Relaxed structures: amorphous SiO2/HfO2 with an oxide layer of 50% Li and 50% Y

Each slab has the added oxide between SiO2 below and HfO2 above. Learned potentials melted, quenched and relaxed it. DFT then relaxed only its middle, for up to 12 steps.

A slab (Hf24Li4O104Si24Y4), relaxed in r2SCAN:
160
Lattice="10.5 0 0 0 10.5 0 0 0 28" pbc="T T F"
O 6.974 1.133 5.258
O 4.211 0.313 5.439
O 9.504 0.503 5.448
O 8.792 3.213 5.448
O 1.548 0.157 5.482
Si 8.408 1.641 5.847
O 10.424 8.464 5.976
Si 5.689 0.572 6.109
O 9.564 5.928 6.096
Si 0.152 10.073 6.142
Si 2.854 0.858 6.154
O 3.076 2.492 6.229
Si 8.686 4.574 6.393
O 7.142 5.053 6.375
O 6.045 9.573 6.603
Si 9.586 7.378 6.873
O 4.683 4.481 6.992
O 8.088 7.968 6.972
O 5.433 1.809 7.145
Si 4.251 2.934 7.291
Si 5.97 5.375 7.438
O 8.391 1.663 7.481
O 5.741 6.997 7.518
Si 6.633 8.383 7.516
O 2.651 0.529 7.765
O 0.504 2.255 7.82
O 0.215 10.229 7.777
O 9.149 4.119 7.887
Si 9.465 2.589 8.283
Si 1.196 0.878 8.398
O 10.138 7.206 8.407
O 3.826 2.789 8.831
O 6.43 4.784 8.874
O 6.766 9.087 8.958
Li 5.474 1.407 9.559
O 2.445 4.971 9.708
Si 0.191 7.528 9.845
O 1.834 7.666 9.786
O 9.287 2.346 9.872
O 1.332 0.937 9.99
Si 3.491 3.799 10.121
Si 6.324 4.136 10.369
O 9.808 8.707 10.438
Si 5.997 9.174 10.401
O 5.024 10.425 10.459
O 6.428 2.58 10.553
Si 1.975 6.235 10.625
O 4.762 4.556 10.792
O 0.304 6.213 10.859
O 5.275 7.822 10.875
O 2.855 2.801 11.198
O 7.371 4.96 11.304
Si 1.757 1.641 11.405
Si 9.406 1.962 11.432
O 7.324 9.442 11.363
Si 8.899 9.374 11.574
Li 3.687 9.989 11.579
O 9.444 0.37 11.718
O 0.412 2.422 11.968
O 2.702 6.337 12.014
O 2.31 0.529 12.377
O 8.456 2.586 12.549
Y 4.596 7.01 12.671
Si 7.707 5.218 12.856
O 9.129 8.506 12.95
O 7.05 6.763 13.027
Li 0.305 6.253 13.133
O 4.281 9.255 13.252
O 9.195 5.093 13.394
Y 6.739 1.829 13.68
O 6.594 4.304 13.743
Si 7.866 7.954 13.828
O 6.904 9.264 14.058
O 4.078 5.165 14.223
Y 10.186 3.123 14.3
Y 2.546 0.032 14.496
O 1.618 4.063 14.531
Si 5.32 9.245 14.514
O 1.683 6.622 14.602
Si 5.38 4.384 14.884
Si 2.528 5.281 14.939
O 0.948 1.445 15.039
O 5.067 2.789 14.969
O 5.004 7.731 15.038
O 8.261 1.861 15.097
O 8.35 7.254 15.142
O 1.199 9.101 15.142
O 5.137 0.182 15.251
Li 10.251 10.232 15.41
O 5.816 5.156 16.237
Hf 1.215 7.57 16.388
O 2.968 5.669 16.51
O 2.924 0.545 16.701
O 10.074 3.286 16.721
O 9.9 8.63 16.816
Hf 4.631 1.817 16.925
O 3.02 3.055 16.904
O 10.242 6.1 16.886
O 3.111 8.271 16.892
Hf 4.722 7.017 17.036
O 10.054 0.712 17.06
Hf 1.296 1.808 17.1
Hf 8.439 1.948 17.124
O 6.519 2.662 17.09
Hf 8.502 7.165 17.1
O 6.54 7.984 17.091
O 4.929 0.23 18.201
O 7.925 0.276 18.163
O 8.079 5.485 18.177
Hf 10.154 4.601 18.342
Hf 6.434 4.261 18.356
Hf 2.968 4.469 18.403
Hf 3.01 9.668 18.365
O 4.779 5.561 18.506
Hf 6.487 9.451 18.467
Hf 10.099 9.743 18.457
O 1.377 0.394 18.657
O 1.377 5.557 18.716
O 1.234 8.397 18.694
O 4.712 2.979 18.814
O 1.199 3.065 18.795
O 8.355 3.079 18.853
O 4.698 8.253 18.856
O 8.368 8.308 18.889
O 3.013 4.188 20.499
O 6.524 4.186 20.502
O 10.021 4.188 20.502
O 3.017 9.435 20.494
O 6.525 9.435 20.496
O 10.019 9.436 20.495
O 3.015 1.659 20.694
O 6.521 1.658 20.691
O 10.018 1.659 20.697
O 3.019 6.908 20.695
O 6.517 6.906 20.691
O 10.016 6.907 20.695
Hf 1.267 2.775 20.986
Hf 4.768 2.772 20.978
Hf 8.269 2.776 20.983
Hf 1.267 8.022 20.976
Hf 4.769 8.023 20.979
Hf 8.268 8.024 20.977
Hf 3.017 0.183 22.081
Hf 6.52 0.187 22.081
Hf 10.017 0.184 22.082
Hf 3.016 5.436 22.086
Hf 6.517 5.438 22.085
Hf 10.017 5.437 22.088
O 4.764 4.141 22.45
O 4.769 9.39 22.45
O 1.266 1.33 22.512
O 4.768 1.331 22.504
O 8.267 1.333 22.511
O 1.269 4.14 22.462
O 8.273 4.142 22.46
O 1.266 6.584 22.509
O 4.769 6.584 22.512
O 8.264 6.585 22.509
O 1.27 9.387 22.451
O 8.271 9.39 22.452

A slab (Hf24Li4O104Si24Y4), relaxed in r2SCAN:
160
Lattice="10.5 0 0 0 10.5 0 0 0 28" pbc="T T F"
O 3.003 5.303 5.075
O 2.218 7.992 5.108
O 0.328 6.162 5.308
O 0.389 10.054 5.345
O 3.007 0.001 5.638
O 3.948 2.685 5.629
Si 1.937 6.441 5.613
O 8.006 0.011 5.766
O 9.13 8.247 5.834
Si 4.059 4.326 5.921
O 5.602 4.932 5.855
Si 1.809 9.397 5.871
O 8.254 5.712 6.073
Si 9.46 9.825 6.129
Si 9.542 6.713 6.186
Si 3.913 1.186 6.348
O 5.473 0.71 6.503
Si 6.841 5.403 6.852
Si 6.946 0.243 7.01
O 2.064 6.485 7.238
O 3.537 4.511 7.402
O 1.465 8.93 7.433
O 9.767 10.467 7.619
O 6.519 6.773 7.676
O 10.076 6.903 7.713
O 3.166 1.264 7.793
O 7.048 4.171 7.908
O 6.835 9.361 7.88
O 7.665 1.368 7.961
Si 1.074 7.456 8.074
Si 9.141 1.09 8.635
Si 6.793 7.977 8.735
O 10.055 2.446 8.871
Si 2.915 4.248 8.873
O 1.302 4.339 8.859
Si 2.872 0.328 9.037
O 3.32 9.266 9.026
O 5.423 2.82 9.347
Si 6.687 3.791 9.454
O 1.206 7.52 9.621
O 3.1 2.852 9.732
Si 0.213 3.589 9.784
O 3.551 5.432 9.836
O 8.033 7.714 9.764
O 5.555 8.316 9.751
O 1.562 0.563 9.927
O 9.019 0.35 10.033
O 4.24 0.624 10.019
Si 4.436 9.365 10.195
O 6.173 5.138 10.279
O 7.633 2.945 10.509
O 9.742 4.645 10.491
Si 4.463 2.324 10.601
Li 2.088 6.593 10.746
Si 4.705 5.21 10.983
O 0.876 2.845 11.109
Si 1.42 1.322 11.361
Si 8.328 7.743 11.384
Si 9.252 0.109 11.578
O 5.597 1.635 11.678
O 4.323 3.753 11.655
O 4.173 9.23 11.753
Si 7.095 2.255 11.915
O 9.182 9.048 11.864
Si 10.126 5.243 11.988
O 1.213 5.584 12.027
O 4.458 6.29 12.136
O 9.107 6.507 12.059
O 6.921 7.919 12.135
O 0.198 0.591 12.171
O 2.776 1.556 12.187
O 8.044 0.937 12.31
Li 4.401 0.471 12.787
Y 2.32 3.882 12.96
Hf 5.205 7.95 13.009
O 7.096 3.256 13.14
O 9.929 4.189 13.223
Li 7.372 10.347 14.021
O 5.496 9.953 14.1
O 3.58 8.192 14.429
Y 8.486 3.448 14.661
O 2.075 5.36 14.659
O 3.122 3.112 14.819
O 5.997 7.433 14.787
Hf 2.016 7.274 15.036
O 0.583 8.559 15.04
O 8.551 1.125 15.096
O 8.36 8.907 15.062
Hf 9.984 10.141 15.432
Li 2.711 1.439 15.483
O 0.783 1.204 15.808
O 8.405 5.412 15.763
Hf 4.921 9.206 15.78
Hf 7.659 7.277 15.878
Hf 2.802 4.31 16.32
O 3.425 10.399 16.357
O 6.525 2.587 16.612
O 2.621 6.799 16.838
Hf 7.784 1.199 17.041
O 6.315 10.156 16.992
O 0.866 4.328 17.131
O 4.621 4.823 17.222
O 9.135 2.874 17.286
O 5.982 7.402 17.256
O 9.48 10.246 17.34
Hf 0.588 2.306 17.425
O 2.713 2.436 17.359
O 9.029 7.307 17.489
Y 9.325 5.119 17.755
Si 5.484 6.03 18.001
Hf 2.831 0.381 18.228
O 1.391 9.273 18.281
Y 5.631 3.051 18.449
O 6.834 5.209 18.469
Hf 2.528 7.675 18.638
O 4.06 9.157 18.63
Hf 9.767 8.667 18.693
O 7.259 1.21 19.015
O 1.002 1.255 19.034
Hf 6.07 9.798 18.994
O 4.488 1.175 19.114
O 4.333 6.497 19.099
O 0.664 6.879 19.106
O 7.84 9.035 19.147
O 2.511 8.003 20.744
O 6.014 8.007 20.743
O 9.518 8.004 20.741
O 2.511 2.755 20.76
O 6.008 2.756 20.757
O 9.509 2.758 20.757
O 2.512 0.228 20.948
O 9.514 0.23 20.945
O 2.514 5.474 20.943
O 6.012 5.477 20.936
O 9.513 5.476 20.941
O 6.011 0.23 20.952
Hf 0.762 1.344 21.239
Hf 4.261 1.345 21.244
Hf 7.763 1.345 21.241
Hf 0.764 6.591 21.224
Hf 4.263 6.593 21.222
Hf 7.763 6.594 21.222
Hf 2.513 4.009 22.342
Hf 6.012 4.012 22.337
Hf 9.511 4.01 22.339
Hf 2.512 9.252 22.332
Hf 6.013 9.254 22.333
Hf 9.514 9.253 22.329
O 0.758 2.711 22.714
O 4.264 2.714 22.717
O 7.76 2.716 22.713
O 0.762 7.955 22.7
O 4.266 7.96 22.695
O 7.765 7.961 22.695
O 0.763 5.154 22.757
O 4.264 5.158 22.758
O 7.76 5.16 22.756
O 0.762 10.397 22.761
O 4.259 10.401 22.767
O 7.765 10.402 22.762

A slab (Hf24Li4O104Si24Y4), relaxed in r2SCAN:
160
Lattice="10.5 0 0 0 10.5 0 0 0 28" pbc="T T F"
O 0.218 3.483 5.247
O 7.656 1.917 5.321
O 2.867 2.865 5.286
O 5.545 3.432 5.252
O 0.972 0.906 5.384
O 0.403 8.743 5.441
O 8.999 10.304 5.44
O 10.279 6.094 5.558
O 8.203 4.44 5.657
Si 1.363 2.436 5.774
Si 7.058 3.302 5.869
Si 9.795 4.607 6.008
O 2.228 7.192 5.97
Si 0.024 10.211 5.962
Si 4.264 2.882 6.132
Si 7.805 0.562 6.186
Si 0.621 7.326 6.181
O 6.435 10.212 6.181
O 4.045 9.175 6.431
O 4.459 1.349 6.66
Si 3.308 7.849 6.979
Si 5.028 10.358 6.964
O 4.31 6.599 7.269
O 1.403 2.57 7.396
O 6.815 3.069 7.44
O 4.238 3.925 7.389
O 10.083 4.404 7.619
O 0.079 10.281 7.599
O 8.265 0.832 7.731
O 2.075 5.135 7.801
O 0.199 7.421 7.765
Si 3.682 5.298 8.023
Si 1.043 3.939 8.195
O 2.537 8.238 8.368
O 5.268 10.115 8.543
Si 9.358 0.05 8.652
Si 6.808 3.409 9.011
Si 1.119 7.853 9.072
O 7.08 4.998 9.354
O 8.572 9.318 9.377
O 5.343 3.011 9.475
O 3.587 5.276 9.677
O 1.221 3.883 9.767
O 9.888 1.071 9.864
O 7.87 2.617 9.905
O 0.678 9.084 9.963
O 1.299 6.56 10.095
Si 5.208 9.997 10.16
Si 2.082 5.178 10.327
O 3.211 1.714 10.425
Si 4.677 2.214 10.707
Si 7.948 8.679 10.732
O 6.343 8.911 10.66
O 3.85 9.354 10.667
Si 7.018 5.801 10.751
O 8.049 7.028 10.755
O 5.616 0.884 10.924
Si 9.02 2.062 10.865
Y 1.995 10.469 11.019
O 5.462 6.092 11.223
O 9.823 3.381 11.433
Li 4.808 8.018 11.741
O 4.894 3.309 11.936
O 1.963 4.67 11.89
O 7.153 4.782 12.117
O 8.55 9.2 12.128
O 8.451 1.276 12.154
Si 0.734 3.486 12.274
Si 5.419 4.788 12.316
O 1.343 2.016 12.36
O 2.296 9.446 12.923
Si 8.779 10.485 13.16
O 0.31 4.269 13.64
O 4.691 5.276 13.621
O 4.809 8.469 13.608
O 10.254 0.087 13.717
Y 8.653 4.865 13.945
Si 3.277 8.781 14.054
Y 2.47 5.078 14.226
Y 1.592 0.978 14.305
O 7.712 10.428 14.39
Li 5.13 6.82 14.546
Li 6.453 9.003 14.452
Li 6.844 1.635 14.606
O 2.821 7.287 14.719
O 2.646 3.045 14.829
O 7.703 3.295 14.841
O 7.636 6.545 14.77
O 3.154 10.075 15.076
O 1.488 5.22 16.35
O 6.818 8.639 16.443
O 6.834 1.424 16.548
O 9.122 4.999 16.507
O 1.574 1.321 16.552
O 9.385 1.466 16.6
O 4.014 5.029 16.555
Hf 8.11 6.964 16.633
O 9.365 8.572 16.576
O 1.595 8.562 16.748
O 4.081 1.501 16.787
Hf 2.815 3.147 16.811
Hf 8.139 3.083 16.775
O 4.132 8.447 16.798
Hf 8.063 10.266 16.827
Hf 2.713 6.86 16.962
Hf 2.857 10.193 17.104
O 6.527 6.556 17.864
O 6.541 3.471 17.959
Hf 0.122 5.045 18.031
Hf 0.217 1.48 18.148
Hf 5.508 1.514 18.14
Hf 5.547 8.489 18.134
O 1.292 3.3 18.154
Hf 5.226 5.007 18.182
Hf 0.173 8.527 18.171
O 1.302 6.712 18.42
O 6.657 10.245 18.362
O 9.287 6.767 18.515
O 1.348 10.282 18.538
O 4.064 3.277 18.616
O 9.317 3.258 18.562
O 4.043 6.725 18.636
O 9.305 10.263 18.557
O 4.18 10.241 18.653
O 5.226 1.508 20.262
O 10.477 1.509 20.264
O 5.228 5.01 20.264
O 10.478 5.009 20.265
O 5.228 8.508 20.265
O 10.478 8.508 20.264
O 2.699 1.507 20.458
O 7.949 1.506 20.458
O 2.699 5.005 20.459
O 7.95 5.005 20.46
O 2.7 8.504 20.46
O 7.949 8.505 20.459
Hf 3.813 3.255 20.747
Hf 9.065 3.255 20.748
Hf 3.814 6.755 20.749
Hf 9.064 6.756 20.748
Hf 3.812 10.256 20.747
Hf 9.063 10.256 20.746
Hf 1.227 1.504 21.848
Hf 6.476 1.504 21.848
Hf 1.227 5.004 21.85
Hf 6.478 5.004 21.849
Hf 1.228 8.502 21.849
Hf 6.477 8.503 21.848
O 5.182 3.258 22.22
O 10.431 3.258 22.222
O 5.181 6.758 22.223
O 10.431 6.759 22.224
O 5.181 10.259 22.22
O 10.432 10.258 22.221
O 2.373 3.254 22.273
O 7.623 3.254 22.272
O 2.372 6.752 22.272
O 7.622 6.753 22.271
O 2.373 10.254 22.27
O 7.623 10.254 22.27

A slab (Hf24Li4O104Si24Y4), relaxed in r2SCAN:
160
Lattice="10.5 0 0 0 10.5 0 0 0 28" pbc="T T F"
O 1.528 5.65 5.213
O 10.086 7.745 5.312
O 2.357 2.89 5.414
O 7.409 8.107 5.401
O 4.692 8.739 5.354
O 2.846 0.21 5.461
O 0.362 1.265 5.488
O 3.949 4.829 5.838
O 2.122 8.178 5.832
Si 0.961 7.053 5.894
O 8.904 10.155 5.882
Si 1.901 1.433 5.976
Si 2.369 4.428 5.968
Si 8.849 8.543 6.033
O 8.444 2.309 6.113
O 6.804 4.389 6.126
Si 3.306 9.261 6.06
Si 5.981 8.136 6.164
Si 9.491 1.085 6.333
Si 5.364 5.053 6.607
O 5.612 6.641 6.647
Si 8.04 3.655 6.937
O 9.398 4.539 7.189
O 1.598 4.3 7.423
O 0.579 6.617 7.411
O 6.166 9.104 7.472
O 1.927 1.31 7.609
O 8.875 8.168 7.607
O 3.611 9.394 7.66
O 9.86 1.13 7.921
Si 0.256 5.11 7.927
O 5.057 4.369 8.038
O 7.438 3.297 8.414
Si 4.966 9.235 8.551
Si 0.757 1.27 8.725
Li 3.966 1.583 8.995
Si 9 7.721 9.091
Si 6.139 3.893 9.215
O 10.271 4.974 9.411
O 4.994 0.077 9.465
O 5.007 7.936 9.486
O 7.882 6.785 9.561
O 1.038 10.394 9.556
O 10.25 8.223 9.842
O 0.847 2.381 9.883
O 5.132 2.863 9.97
O 6.72 4.84 10.354
O 1.478 6.168 10.676
Si 0.646 9.323 10.707
Si 0.104 5.375 10.95
Si 5.547 0.154 11.119
O 7.078 0.388 11.095
Si 5.138 7.806 11.127
O 2.868 3.215 11.209
Si 7.564 6.003 11.188
O 1.958 8.595 11.271
Si 1.318 2.746 11.464
Si 4.412 2.829 11.477
O 9.233 6.044 11.466
O 3.93 6.84 11.563
O 6.582 7.263 11.56
O 4.971 9.272 11.742
O 4.55 1.265 11.804
O 0.344 4.034 11.817
Si 2.334 7.058 11.754
O 10.129 9.818 11.827
Li 8.2 1.188 12.23
O 5.075 3.837 12.52
O 1.155 1.769 12.68
O 7.349 5.3 12.755
O 7.421 2.707 13.146
O 1.842 6.555 13.149
Si 6.505 4.004 13.306
Si 9.851 9.592 13.46
Li 9.523 3.998 13.687
O 9.271 8.118 13.774
O 9.023 0.418 13.876
O 0.728 9.67 14.298
Y 7.915 6.644 14.747
Y 0.716 1.396 14.867
O 6.246 4.375 14.858
O 9.822 5.47 14.907
Y 0.862 7.28 14.869
Y 7.526 1.578 15.112
O 6.078 0.073 15.223
O 9.545 2.813 15.227
Li 4.298 7.119 15.267
O 6.08 7.604 15.269
O 2.795 8.123 15.406
O 3.355 0.722 16.542
Hf 6.365 9.138 16.468
O 1.27 3.016 16.577
Hf 9.945 4.29 16.612
O 8.318 8.048 16.613
O 0.662 0.284 16.839
O 7.954 5.39 16.775
O 1.165 5.569 16.786
O 8.118 0.172 16.892
Hf 6.068 4.463 16.93
O 4.324 5.756 16.867
O 0.689 8.216 16.9
Hf 2.586 9.355 16.895
O 7.139 2.75 17.085
O 4.537 3.159 17.242
O 4.537 8.887 17.307
Hf 2.774 4.237 17.386
Hf 9.658 9.397 17.425
O 9.657 2.723 18.137
Hf 4.15 1.358 18.233
Hf 7.951 1.504 18.417
Hf 0.902 1.649 18.37
Hf 8.021 6.743 18.379
Hf 0.917 6.825 18.447
Hf 4.507 7.119 18.434
O 6.412 7.94 18.448
O 2.63 7.951 18.515
O 6.07 0.624 18.739
O 2.586 2.75 18.746
O 9.761 5.436 18.711
O 6.194 5.388 18.794
O 2.541 0.178 18.887
O 9.663 0.276 18.944
O 2.61 5.463 18.93
O 9.628 8.002 18.868
O 0.889 1.397 20.52
O 4.39 1.396 20.522
O 7.892 1.398 20.521
O 0.892 6.645 20.52
O 4.391 6.646 20.517
O 7.89 6.648 20.519
O 0.894 4.12 20.716
O 4.393 4.119 20.717
O 7.892 4.121 20.715
O 0.897 9.37 20.718
O 4.393 9.369 20.717
O 7.892 9.371 20.716
Hf 2.643 5.234 21.004
Hf 6.143 5.234 21.003
Hf 9.643 5.234 21.002
Hf 2.645 10.484 21.007
Hf 6.143 10.485 21.006
Hf 9.645 10.484 21.004
Hf 0.893 2.648 22.105
Hf 4.393 2.649 22.106
Hf 7.893 2.649 22.105
Hf 0.894 7.898 22.104
Hf 4.393 7.896 22.104
Hf 7.892 7.898 22.104
O 2.641 1.356 22.476
O 6.143 1.356 22.476
O 9.643 1.352 22.477
O 2.643 3.797 22.534
O 6.144 3.796 22.531
O 9.643 3.794 22.527
O 2.645 6.605 22.474
O 6.141 6.605 22.474
O 9.642 6.602 22.474
O 2.643 9.046 22.536
O 6.143 9.046 22.532
O 9.643 9.042 22.527

A slab (Hf24Li4O104Si24Y4), relaxed in r2SCAN:
160
Lattice="10.5 0 0 0 10.5 0 0 0 28" pbc="T T F"
O 2.196 9.582 5.073
O 3.457 1.497 5.212
O 4.907 9.695 5.231
O 2.229 6.995 5.358
O 3.56 4.339 5.455
O 10.252 8.343 5.588
Si 3.481 10.419 5.643
Si 1.383 8.343 5.792
O 7.583 8.795 5.843
Si 3.714 2.834 6.142
Si 2.72 5.62 6.122
Si 6.082 9.27 6.308
O 9.355 0.16 6.428
O 10.402 2.577 6.353
O 1.267 4.969 6.442
Si 9.071 9.065 6.499
O 5.261 2.635 6.662
O 6.335 0.138 7.123
Si 0.986 3.529 7.116
Si 9.438 1.567 7.209
O 2.467 2.821 7.239
O 5.471 8.047 7.172
O 3.37 10.364 7.283
O 7.912 2.169 7.362
O 3.667 6.087 7.368
O 1.453 8.596 7.398
Si 6.341 1.71 7.478
O 9.073 8.654 8.088
Si 4.519 7.212 8.18
Si 2.511 9.425 8.301
O 0.241 3.894 8.49
O 10.253 1.353 8.603
O 9.43 6.233 8.828
O 3.45 8.221 8.892
O 6.141 2.14 9.06
O 8.035 4.154 9.113
Si 9.557 4.688 9.294
O 5.182 6.48 9.445
Si 9.316 7.76 9.428
O 1.97 10.008 9.653
Si 7.283 2.946 9.905
Si 9.807 1.174 10.139
Y 2.048 6.846 10.223
O 0.222 7.95 10.212
O 1.922 4.772 10.329
O 8.481 2.014 10.393
O 8.06 7.871 10.434
O 9.566 10.229 10.702
O 9.914 4.446 10.905
O 0.633 1.759 10.959
Si 4.919 6.402 11.078
O 6.697 3.599 11.269
O 4.491 4.875 11.408
O 3.691 7.354 11.503
Si 0.914 4.741 11.561
Y 0.877 9.695 11.578
O 6.219 6.798 11.896
O 4.447 2.313 12.028
Si 7.716 7.434 11.98
Si 5.305 3.68 12.123
O 1.019 6.186 12.245
Li 8.303 4.49 12.32
Si 1.027 2.038 12.494
O 8.698 6.282 12.508
O 4.611 10.185 12.73
O 2.299 1.082 12.832
O 1.254 3.622 12.768
O 7.498 1.411 12.921
Si 3.964 1.121 13.037
O 7.692 8.629 13.073
Li 4.094 8.1 13.201
O 10.306 1.406 13.343
O 0.43 8.991 13.522
O 5.643 4.104 13.635
Si 8.755 1.766 13.785
Y 6.549 10.224 13.826
Y 10.204 7.081 13.932
O 8.875 3.405 14.038
O 4.402 1.565 14.533
Li 1.923 4.559 14.605
O 4.715 6.824 14.63
Li 10.283 10.003 15.039
O 8.568 0.842 15.112
O 1.134 6.086 15.141
Hf 5.105 4.933 15.338
O 8.762 5.665 15.357
Si 8.798 4.075 15.539
O 5.135 9.713 15.562
O 3.24 4.952 16.244
O 7.544 3.377 16.31
Hf 5.146 7.845 16.259
Hf 4.776 1.223 16.52
O 9.988 3.432 16.498
O 9.869 8.359 16.458
O 5.079 3.298 16.626
O 6.339 5.96 16.552
O 3.141 7.907 16.728
O 7.061 8.462 16.809
O 0.113 0.756 16.855
O 2.783 1.781 16.947
Hf 1.709 6.375 16.955
O 6.701 0.893 17.147
Hf 8.631 1.527 17.093
Hf 8.347 6.781 17.115
O 10.262 6.061 17.529
Si 1.429 1.267 17.68
O 4.615 10.405 18.108
Hf 3.507 3.833 18.152
Hf 6.52 3.966 18.236
Hf 10.222 9.161 18.234
O 1.72 4.867 18.337
Hf 10.168 4.271 18.414
O 8.186 5.181 18.393
Hf 3.227 9.001 18.424
Hf 6.664 9.644 18.367
O 1.661 10.346 18.449
O 8.613 10.437 18.404
O 4.912 5.077 18.607
O 5.076 8.018 18.624
O 1.119 2.453 18.736
O 1.43 7.827 18.701
O 8.522 2.692 18.756
O 8.594 7.915 18.818
O 5.004 2.484 18.858
O 3.22 3.747 20.437
O 6.723 3.749 20.436
O 10.221 3.749 20.435
O 3.218 8.996 20.417
O 6.72 8.996 20.419
O 10.221 8.997 20.417
O 3.225 1.223 20.626
O 6.724 1.225 20.627
O 10.223 1.226 20.626
O 3.223 6.471 20.62
O 6.722 6.47 20.619
O 10.221 6.47 20.618
Hf 1.474 2.34 20.922
Hf 4.973 2.339 20.922
Hf 8.473 2.341 20.922
Hf 1.472 7.588 20.902
Hf 4.973 7.587 20.902
Hf 8.473 7.586 20.902
Hf 3.222 5.008 22.016
Hf 6.722 5.007 22.016
Hf 10.222 5.007 22.015
Hf 3.223 10.249 22.005
Hf 6.724 10.251 22.006
Hf 10.223 10.251 22.005
O 1.474 0.901 22.441
O 4.975 0.9 22.444
O 8.473 0.899 22.444
O 1.47 3.715 22.39
O 4.972 3.716 22.39
O 8.471 3.715 22.391
O 1.471 6.157 22.435
O 4.972 6.157 22.437
O 8.472 6.156 22.437
O 1.474 8.962 22.37
O 4.971 8.962 22.369
O 8.475 8.96 22.37

A slab (Hf24Li4O104Si24Y4), relaxed in r2SCAN:
160
Lattice="10.5 0 0 0 10.5 0 0 0 28" pbc="T T F"
O 2.8 1.732 5.127
O 3.78 4.45 5.22
O 2.109 9.531 5.36
O 5.702 6.305 5.475
O 2.849 6.98 5.552
Si 3.501 2.99 5.909
Si 4.111 5.93 5.871
O 8.087 7.658 5.945
Si 2.239 0.499 6.058
Si 1.842 8.138 6.201
O 8.111 5.045 6.348
Si 7.133 6.383 6.347
O 0.204 7.961 6.258
O 4.866 2.257 6.399
O 0.777 1.049 6.484
O 9.102 10.183 6.463
Si 9.228 8.556 6.715
O 8.94 2.442 6.772
Si 9.775 1.052 7.072
O 2.535 3.349 7.174
O 3.264 0.193 7.339
Si 8.142 3.76 7.373
O 4.159 5.885 7.495
O 6.579 3.515 7.651
O 2.259 8.384 7.77
Si 5.511 2.351 7.874
O 6.653 6.576 7.89
O 4.837 8.443 7.903
Si 3.508 9.333 8.233
Si 5.133 6.892 8.338
O 8.918 8.432 8.305
O 6.283 1.079 8.519
O 9.939 0.973 8.692
Si 2.794 3.078 8.743
O 4.367 2.756 8.943
O 8.663 4.085 8.884
O 1.903 1.829 9.235
O 2.316 4.391 9.527
O 3.572 9.835 9.732
Si 0.495 1.388 9.887
O 4.913 6.599 9.88
Si 8.592 8.717 9.859
Si 6.931 0.93 10.012
O 8.027 10.238 10.074
Si 7.916 3.895 10.348
O 7.591 2.301 10.517
O 6.424 4.562 10.563
O 10.315 2.576 10.679
O 1.531 6.55 10.747
O 7.436 7.869 10.658
O 9.983 8.43 10.661
O 5.669 0.634 10.979
Si 2.227 5.094 10.977
O 0.821 0.319 11.061
Si 5.251 5.559 11.08
Si 4.406 10.132 11.085
O 8.95 4.448 11.471
O 3.777 5.047 11.535
Si 0.634 7.634 11.552
O 4.992 8.721 11.552
Si 10.27 3.565 11.948
Si 6.376 8.003 11.937
O 1.215 4.317 11.959
O 3.331 0.28 12.073
O 1.732 8.691 12.098
O 5.93 6.451 12.286
Si 1.782 10.313 12.287
Li 8.825 8.788 12.614
O 10.255 7.04 12.765
O 7.081 8.725 13.162
O 10.034 2.894 13.381
O 1.456 0.16 13.807
O 9.634 9.113 14.173
O 7.663 4.307 14.312
Si 10.154 7.599 14.361
Y 6.221 2.616 14.482
O 4.888 4.285 14.485
Y 9.945 0.775 14.68
O 7.76 0.767 14.811
Y 6.142 5.916 14.781
O 4.867 8.236 14.793
O 5.042 0.658 14.982
Hf 9.587 4.301 15.037
O 9.088 6.571 15.049
O 1.144 7.58 14.982
O 0.989 4.906 15.092
Hf 6.391 9.597 15.078
Y 2.89 8.998 15.177
Li 3.065 4.062 15.334
O 9.489 2.581 16.08
O 7.133 8.166 16.401
O 3.104 2.538 16.71
O 6.398 2.597 16.657
Hf 1.248 6.189 16.716
O 9.796 0.105 16.791
O 6.686 5.468 16.845
O 3.114 10.372 16.827
O 3.008 5.213 16.876
O 6.438 0.018 16.997
O 9.776 5.092 16.956
Hf 4.631 1.331 17.114
Hf 8.096 1.353 17.142
O 2.546 7.811 17.109
Hf 8.367 6.683 17.307
O 10.274 7.646 17.417
Li 1.579 1.211 17.503
Li 4.213 6.496 17.665
Hf 2.993 3.849 18.352
Hf 6.4 4.093 18.37
O 4.843 8.049 18.429
Hf 9.9 9.346 18.4
O 1.152 2.747 18.479
O 8.238 2.811 18.5
Hf 10.037 3.839 18.534
Hf 6.481 9.095 18.457
Hf 3.135 9.179 18.461
O 4.785 2.748 18.599
O 1.174 5.331 18.782
O 8.177 8.052 18.776
O 1.236 10.147 18.846
O 4.683 0.079 18.871
O 8.224 0.111 18.852
O 4.741 5.219 18.922
O 8.185 5.348 18.927
O 2.966 4.125 20.539
O 6.466 4.124 20.541
O 9.966 4.126 20.543
O 2.967 9.373 20.54
O 6.466 9.374 20.541
O 9.965 9.375 20.539
O 2.966 1.401 20.735
O 6.467 1.402 20.737
O 9.966 1.402 20.736
O 2.966 6.652 20.737
O 6.468 6.651 20.737
O 9.967 6.653 20.733
Hf 1.215 0.289 21.022
Hf 4.716 0.288 21.024
Hf 8.215 0.29 21.024
Hf 1.216 5.539 21.025
Hf 4.716 5.539 21.025
Hf 8.217 5.539 21.024
Hf 2.967 2.875 22.123
Hf 6.466 2.876 22.125
Hf 9.967 2.875 22.125
Hf 2.967 8.125 22.124
Hf 6.468 8.124 22.124
Hf 9.967 8.124 22.123
O 1.216 1.728 22.547
O 4.716 1.729 22.549
O 8.217 1.73 22.549
O 1.219 4.169 22.497
O 4.712 4.17 22.498
O 8.213 4.171 22.499
O 1.215 6.979 22.549
O 4.717 6.979 22.549
O 8.219 6.978 22.549
O 1.215 9.419 22.495
O 4.716 9.419 22.497
O 8.215 9.419 22.497
